Relaxed surfaces of Y2Rh2Zn (Immm)

Miller indices refer to the conventional cell with roughly a = 4.1 Å, b = 5.9 Å, c = 8.3 Å. A slab's termination, or an adsorbate's site, needn't be the most stable one. Unless it was free, the lattice is the bulk crystal's, which may come from another functional.

A (112) slab (8 Rh, 8 Y and 4 Zn atoms), relaxed in RPBE:
20
Lattice="5.5284 0 0 -1.6101 7.0812 0 0 0 24.4704" pbc="T T F"
Rh -0.854 5.922 7.977
Y 3.507 3.343 8.063
Zn 0.765 1.403 8.228
Y 2.082 6.613 8.563
Rh 0.75 3.901 8.949
Rh 2.527 1.723 10.177
Y -0.523 6.077 10.68
Zn 2.394 4.249 10.907
Y -0.278 2.411 11.139
Rh 2.323 6.813 11.51
Rh 3.996 4.49 12.961
Y 2.679 1.811 13.332
Zn -1.604 7.055 13.564
Y 1.313 5.227 13.79
Rh -0.127 2.499 14.294
Rh 1.651 0.321 15.521
Y 4.236 4.691 15.907
Zn 1.636 2.819 16.243
Y 4.422 0.879 16.408
Rh 1.645 5.382 16.493

A (112) slab with O added as an adsorbate (1 O, 16 Rh, 16 Y and 8 Zn atoms), relaxed in RPBE with the first 20 atoms held:
41
Lattice="3.9184 7.0812 0 -7.1385 7.0812 0 0 0 24.4704" pbc="T T F"
Rh -0.854 5.922 6.727
Rh -2.464 13.003 6.727
Y -2.021 3.343 6.813
Y -3.631 10.424 6.813
Zn 0.765 1.403 6.978
Zn -0.845 8.484 6.978
Y -3.446 6.613 7.313
Y 2.082 6.613 7.313
Rh 0.75 3.901 7.699
Rh -0.86 10.982 7.699
Rh -4.611 8.804 8.927
Rh 0.917 8.804 8.927
Y -6.051 6.077 9.43
Y -0.523 6.077 9.43
Zn -3.134 4.249 9.657
Zn -4.744 11.33 9.657
Y -0.278 2.411 9.889
Y -1.888 9.493 9.889
Rh -3.205 6.813 10.26
Rh 2.323 6.813 10.26
Rh -1.522 4.506 11.71
Rh -3.148 11.572 11.699
Y 1.08 8.909 12.046
Y -4.472 8.882 12.058
Zn -7.129 7.072 12.29
Zn -1.608 7.058 12.316
Y -4.243 5.22 12.55
Y 1.335 5.233 12.575
Rh -1.68 9.597 12.895
Rh -0.074 2.54 13.057
Rh -5.497 7.37 14.236
Rh 0.066 7.46 14.22
Y -1.311 4.737 14.637
Zn 0.076 9.935 14.904
Y -2.902 11.669 14.864
Zn -5.519 9.919 15.044
Y 2.851 7.985 15.133
Rh -3.927 5.388 15.241
Y -2.757 8.131 15.24
Rh 1.542 5.517 15.296
O -3.501 9.95 15.948

A (112) slab with O added as an adsorbate (1 O, 16 Rh, 16 Y and 8 Zn atoms), relaxed in RPBE with the first 20 atoms held:
41
Lattice="3.9184 7.0812 0 -7.1385 7.0812 0 0 0 24.4704" pbc="T T F"
Rh -0.854 5.922 6.727
Rh -2.464 13.003 6.727
Y -2.021 3.343 6.813
Y -3.631 10.424 6.813
Zn 0.765 1.403 6.978
Zn -0.845 8.484 6.978
Y -3.446 6.613 7.313
Y 2.082 6.613 7.313
Rh 0.75 3.901 7.699
Rh -0.86 10.982 7.699
Rh -4.611 8.804 8.927
Rh 0.917 8.804 8.927
Y -6.051 6.077 9.43
Y -0.523 6.077 9.43
Zn -3.134 4.249 9.657
Zn -4.744 11.33 9.657
Y -0.278 2.411 9.889
Y -1.888 9.493 9.889
Rh -3.205 6.813 10.26
Rh 2.323 6.813 10.26
Rh -1.534 4.472 11.689
Rh -3.143 11.597 11.701
Y -4.472 8.905 12.032
Y 1.056 8.874 12.088
Zn -1.579 7.024 12.304
Zn -3.217 14.139 12.315
Y -4.181 5.228 12.568
Y 1.275 5.225 12.567
Rh -0.074 2.52 12.857
Rh -1.761 9.577 12.941
Rh -5.454 7.458 14.217
Rh 0.028 7.417 14.276
Y -2.922 11.833 14.627
Zn -0.13 9.942 14.941
Zn -5.452 9.954 14.896
Y -1.268 4.534 14.984
Y -2.704 7.967 15.106
Rh 1.63 5.427 15.238
Y -1.048 1.063 15.304
Rh -3.997 5.437 15.266
O -1.18 2.882 16.212

A (112) slab (16 Rh, 16 Y and 8 Zn atoms), relaxed in RPBE with the first 20 atoms held:
40
Lattice="3.9184 7.0812 0 -7.1385 7.0812 0 0 0 24.4704" pbc="T T F"
Rh -0.854 5.922 6.727
Rh -2.464 13.003 6.727
Y -2.021 3.343 6.813
Y -3.631 10.424 6.813
Zn 0.765 1.403 6.978
Zn -0.845 8.484 6.978
Y -3.446 6.613 7.313
Y 2.082 6.613 7.313
Rh 0.75 3.901 7.699
Rh -0.86 10.982 7.699
Rh -4.611 8.804 8.927
Rh 0.917 8.804 8.927
Y -6.051 6.077 9.43
Y -0.523 6.077 9.43
Zn -3.134 4.249 9.657
Zn -4.744 11.33 9.657
Y -0.278 2.411 9.889
Y -1.888 9.493 9.889
Rh -3.205 6.813 10.26
Rh 2.323 6.813 10.26
Rh -1.529 4.484 11.709
Rh -3.136 11.571 11.705
Y -4.461 8.893 12.081
Y 1.067 8.892 12.078
Zn -1.599 7.053 12.306
Zn -3.209 14.137 12.311
Y -4.213 5.225 12.539
Y 1.315 5.227 12.539
Rh -0.127 2.501 13.042
Rh -1.736 9.582 13.043
Rh -5.489 7.398 14.273
Rh 0.041 7.4 14.265
Y -1.288 4.689 14.659
Y -2.9 11.768 14.652
Zn -5.506 9.898 14.996
Zn 0.028 9.899 14.996
Rh -3.878 5.384 15.242
Rh 1.649 5.38 15.238
Y -2.713 7.958 15.153
Y 2.812 7.958 15.155

A (112) slab with OH added as an adsorbate (1 H, 1 O, 16 Rh, 16 Y and 8 Zn atoms), relaxed in RPBE with the first 20 atoms held:
42
Lattice="3.9184 7.0812 0 -7.1385 7.0812 0 0 0 24.4704" pbc="T T F"
Rh -0.854 5.922 6.727
Rh -2.464 13.003 6.727
Y -2.021 3.343 6.813
Y -3.631 10.424 6.813
Zn 0.765 1.403 6.978
Zn -0.845 8.484 6.978
Y -3.446 6.613 7.313
Y 2.082 6.613 7.313
Rh 0.75 3.901 7.699
Rh -0.86 10.982 7.699
Rh -4.611 8.804 8.927
Rh 0.917 8.804 8.927
Y -6.051 6.077 9.43
Y -0.523 6.077 9.43
Zn -3.134 4.249 9.657
Zn -4.744 11.33 9.657
Y -0.278 2.411 9.889
Y -1.888 9.493 9.889
Rh -3.205 6.813 10.26
Rh 2.323 6.813 10.26
Rh -1.53 4.463 11.703
Rh -3.145 11.593 11.705
Y -4.469 8.893 12.039
Y 1.051 8.879 12.083
Zn -1.58 7.015 12.316
Zn -3.21 14.146 12.313
Y -4.189 5.228 12.543
Y 1.294 5.232 12.568
Rh -1.773 9.57 12.935
Rh -0.108 2.528 12.979
Rh -5.454 7.447 14.24
Rh 0.034 7.41 14.286
Y -2.89 11.842 14.648
Y -1.28 4.558 14.873
Zn -0.137 9.934 14.92
Zn -5.392 9.961 14.892
Y -2.689 7.968 15.116
Rh -3.918 5.401 15.235
Y 2.858 8.098 15.219
Rh 1.661 5.446 15.251
O -1.158 2.877 16.463
H -1.756 2.983 17.221
